Relaxed surfaces of TaNiGe (Pnma)

Miller indices refer to the conventional cell with roughly a = 6.3 Å, b = 3.8 Å, c = 7.2 Å. A slab's termination, or an adsorbate's site, needn't be the most stable one. Unless it was free, the lattice is the bulk crystal's, which may come from another functional.

A (210) slab with N added as an adsorbate (Ge16NNi16Ta16), relaxed in RPBE with the first 24 atoms held:
49
Lattice="7.2749 0 0 0 9.8966 0 0 0 23.75" pbc="T T F"
Ge 0.89 0.348 6.122
Ge 2.748 5.296 6.122
Ta 2.189 2.694 6.731
Ta 1.448 7.643 6.731
Ni 0.455 4.754 6.98
Ni 3.182 9.703 6.98
Ge 4.586 1.704 7.202
Ni 6.887 2.217 7.175
Ge 6.326 6.653 7.202
Ni 4.025 7.165 7.175
Ta 4.912 4.35 7.54
Ta 6.001 9.298 7.54
Ta 1.264 0.602 8.89
Ge 0.862 3.307 8.887
Ta 2.373 5.551 8.89
Ge 2.775 8.255 8.887
Ni 3.228 2.72 9.217
Ni 0.409 7.668 9.217
Ni 4.125 0.215 9.501
Ni 6.787 5.163 9.501
Ta 5.895 2.195 9.761
Ta 5.017 7.143 9.761
Ge 4.525 4.525 10.154
Ge 6.387 9.473 10.154
Ge 2.758 1.298 11.091
Ge 0.875 6.241 11.133
Ta 1.374 3.643 11.467
Ta 2.301 8.571 11.477
Ni 0.497 0.695 11.711
Ni 3.153 5.653 11.743
Ni 4.085 3.081 11.989
Ni 6.892 8.041 12.016
Ta 4.89 0.257 12.389
Ge 6.428 2.525 12.372
Ta 5.958 5.209 12.378
Ge 4.532 7.473 12.41
Ta 2.425 1.497 13.705
Ge 2.767 4.124 13.861
Ta 1.356 6.502 13.876
Ge 0.917 9.204 13.876
Ni 0.427 3.667 14.077
Ni 3.234 8.612 14.178
Ni 6.815 1.163 14.315
Ni 4.094 6.048 14.433
Ta 5.135 3.187 14.542
Ta 5.895 8.178 14.535
Ge 4.565 0.59 15.175
Ge 6.394 5.521 15.156
N 2.658 7.063 15.153
